Relaxed surfaces of SnPSe3 (Pc)

Miller indices refer to the conventional cell with roughly a = 6.9 Å, b = 7.9 Å, c = 12.2 Å, beta = 124.4°. A slab's termination, or an adsorbate's site, needn't be the most stable one. Unless it was free, the lattice is the bulk crystal's, which may come from another functional.

A (010) slab (8 P, 24 Se and 8 Sn atoms), relaxed in r2SCAN+rVV10:
40
Lattice="6.8668 0 0 -0.1273 9.8635 0 0 0 30.6325" pbc="T T F"
Se 1.09 8.276 7.071
Se 4.539 7.529 7.856
P 6.396 8.458 8.568
Sn 2.939 9.583 8.668
Se 6.243 0.587 9.451
Se 0.545 5.161 9.556
P 0.259 7.172 10.271
Sn 3.221 5.042 10.589
Se 2.324 2.385 10.976
Se 2.116 8.184 10.985
Se 5.618 3.341 11.873
Se 5.651 7.388 11.868
Sn 6.844 0.125 12.249
P 3.816 2.283 12.565
Se 2.619 5.53 13.294
Se 4.138 0.291 13.392
P 2.968 3.548 14.214
Sn 6.468 4.881 14.222
Se 1.129 2.605 14.929
Se 1.016 8.433 14.874
Se 4.498 7.537 15.703
Se 4.513 3.501 15.758
P 6.337 8.48 16.419
Sn 2.97 9.812 16.41
Se 0.641 5.223 17.241
Se 6.116 0.598 17.339
P 0.319 7.215 18.068
Sn 3.347 5.057 18.383
Se 2.282 2.456 18.765
Se 2.121 8.273 18.759
Se 5.613 3.252 19.648
Se 5.694 7.317 19.656
Sn 6.718 0.11 20.044
P 3.756 2.24 20.361
Se 4.042 0.23 21.076
Se 2.746 5.519 21.182
Sn 6.436 4.651 21.965
P 3.026 3.526 22.065
Se 1.169 2.598 22.777
Se 4.587 3.344 23.561

A (011) slab (16 P, 48 Se and 16 Sn atoms), relaxed in r2SCAN+rVV10 with the first 30 atoms held:
80
Lattice="12.5353 0 0 0.1394 13.7328 0 0 0 26.4532" pbc="T T F"
Se 8.062 4.561 11.591
Sn 10.215 6.714 11.632
Se 8.132 11.428 11.591
Sn 10.285 13.581 11.632
P 6.813 6.382 11.689
P 6.882 13.249 11.689
Se 1.252 5.609 12.104
Se 1.322 12.475 12.104
Se 2.397 2.192 12.203
Se 2.466 9.059 12.203
Se 10.985 2.642 12.302
Se 4.734 6.075 12.279
Se 11.055 9.508 12.302
Se 4.804 12.941 12.279
Se 7.845 0.989 12.867
Se 7.915 7.856 12.867
Sn 5.163 3.268 13.227
Sn 5.233 10.135 13.227
Se 10.541 5.607 14.552
Se 10.611 12.473 14.552
Sn 0.053 3.595 14.824
Sn 0.123 10.462 14.824
Se 7.305 4.074 15.103
Se 7.375 10.941 15.103
Se 1.078 0.64 15.199
Se 3.424 4.404 15.177
Se 1.148 7.507 15.199
Se 3.494 11.271 15.177
Se 4.673 1.099 15.306
Se 4.743 7.965 15.306
Sn 0.439 3.176 7.444
Se 5.769 5.659 8.438
Se 5.852 12.52 8.437
Sn 7.699 3.728 8.933
Sn 7.895 10.556 8.93
Se 2.519 4.031 8.996
Se 8.859 0.628 9.095
Se 11.208 4.468 9.072
Se 8.938 7.509 9.103
Se 2.66 10.988 9.089
Se 12.432 1.157 9.227
Se 11.133 11.433 9.217
Se 12.437 8.022 9.278
P 6.753 0.312 9.574
Se 5.553 2.162 9.599
P 6.817 7.19 9.582
Se 5.64 9.038 9.592
Sn 2.488 7.22 10.154
Sn 2.969 13.659 10.157
P 12.066 9.892 10.372
P 12.047 2.973 10.456
P 1.583 10.637 10.917
P 1.559 3.752 10.974
P 11.489 0.284 15.727
Se 10.332 8.979 15.677
Se 10.344 2.137 15.757
P 11.582 7.103 15.751
Sn 7.352 0.238 16.315
Sn 7.502 6.96 16.316
P 4.299 2.917 16.517
P 4.353 9.765 16.532
P 6.383 10.618 17.027
P 6.342 3.703 17.063
Sn 2.36 0.038 17.649
Se 0.324 4.517 17.629
Sn 2.448 6.746 17.58
Se 0.315 11.244 17.66
P 11.545 6.269 17.833
P 11.647 13.11 17.8
Se 6.006 5.561 18.178
Se 6.075 12.461 18.167
Se 7.232 2.182 18.321
Se 3.17 2.626 18.346
Se 7.354 9.086 18.289
Se 9.569 12.646 18.33
Se 9.493 6.051 18.418
Se 3.313 9.455 18.378
Sn 10.305 9.817 18.406
Se 0.177 7.766 18.941
Se 0.028 0.823 19.013

A (10-2) slab (8 P, 24 Se and 8 Sn atoms), relaxed in r2SCAN+rVV10 with the first 16 atoms held:
40
Lattice="7.7349 0 0 0 12.0916 0 0 0 23.9669" pbc="T T F"
Se 5.862 3.063 10.033
Se 1.873 9.108 10.033
Sn 0.921 3.967 10.407
Se 3.426 5.859 10.418
Sn 6.814 10.012 10.407
Se 4.309 11.905 10.418
Se 0.427 0.526 11.225
Se 7.308 6.572 11.225
Se 3.503 2.523 12.741
Se 4.232 8.569 12.741
Sn 4.916 5.82 12.887
Sn 2.819 11.866 12.887
Se 7.269 3.352 13.603
Se 0.466 9.398 13.603
Se 5.786 0.089 13.852
Se 1.949 6.135 13.852
Se 4.207 4.667 7.114
Se 3.528 10.713 7.114
Sn 4.845 1.191 7.981
Se 0.419 5.396 7.955
Sn 2.89 7.237 7.981
Se 7.316 11.442 7.955
Se 2.025 2.131 8.239
Se 5.71 8.177 8.239
P 4.956 4.845 9.122
P 2.779 10.891 9.122
P 1.141 0.343 9.151
P 6.594 6.389 9.151
P 2.808 2.751 14.827
P 1.146 4.295 14.793
P 4.927 8.797 14.827
P 6.589 10.341 14.793
Se 1.881 0.857 15.433
Se 5.854 6.903 15.433
Sn 6.673 2.027 15.972
Sn 1.062 8.073 15.972
Se 4.281 3.657 16.119
Se 3.454 9.703 16.119
Se 0.468 4.453 16.832
Se 7.267 10.498 16.832

A (10-3) slab (12 P, 36 Se and 12 Sn atoms), relaxed in r2SCAN+rVV10 with the first 22 atoms held:
60
Lattice="7.7349 0 0 0 17.0121 0 0 0 27.6658" pbc="T T F"
Se 0.466 6.197 11.802
Se 4.309 13.11 11.951
Sn 4.916 2.583 12.304
Se 1.873 10.343 12.508
Se 0.427 14.049 12.478
P 6.603 7.481 12.558
Sn 6.814 11.32 12.563
Se 1.949 3.198 13.112
P 4.952 6.065 13.111
Se 3.503 16.434 13.252
Se 7.269 0.488 13.793
Se 3.426 7.401 13.942
Sn 2.819 13.886 14.294
P 1.132 1.772 14.549
Se 5.862 4.634 14.499
Se 7.308 8.34 14.469
Sn 0.921 5.611 14.554
P 2.783 0.356 15.101
Se 5.786 14.501 15.103
Se 4.232 10.725 15.243
Se 0.466 11.791 15.783
Se 4.309 1.693 15.932
Se 5.763 3.47 7.151
Se 4.127 16.604 7.31
Se 0.382 0.68 7.823
P 6.53 2.065 8.461
Sn 4.706 14.307 8.794
P 4.846 0.672 9.057
Se 1.908 14.572 9.069
Se 3.477 10.727 9.297
Se 7.255 11.883 9.845
Se 3.334 2.013 9.945
Sn 0.935 0.29 10.449
Se 7.227 2.729 10.511
Se 5.628 16.21 10.547
P 1.122 13.168 10.56
P 2.808 11.755 11.046
Sn 2.943 8.208 11.065
Se 5.747 8.888 11.097
Se 4.275 5.124 11.257
Se 0.442 2.71 16.446
Sn 4.952 8.309 16.522
Se 1.894 15.945 16.524
Sn 6.854 16.744 16.452
P 6.605 13.08 16.588
Se 1.971 8.763 17.146
P 4.896 11.698 17.117
Se 3.658 4.961 17.372
Se 7.326 6.025 17.64
Se 3.441 13.033 18.003
Sn 2.684 2.542 18.129
Se 5.827 10.222 18.45
Sn 1.116 11.4 18.426
Se 7.295 13.966 18.443
P 1.154 7.297 18.547
P 2.836 5.922 19.205
Se 4.266 7.387 19.974
Sn 6.535 5.729 20.25
Se 0.284 8.048 20.424
Se 1.915 4.48 20.505
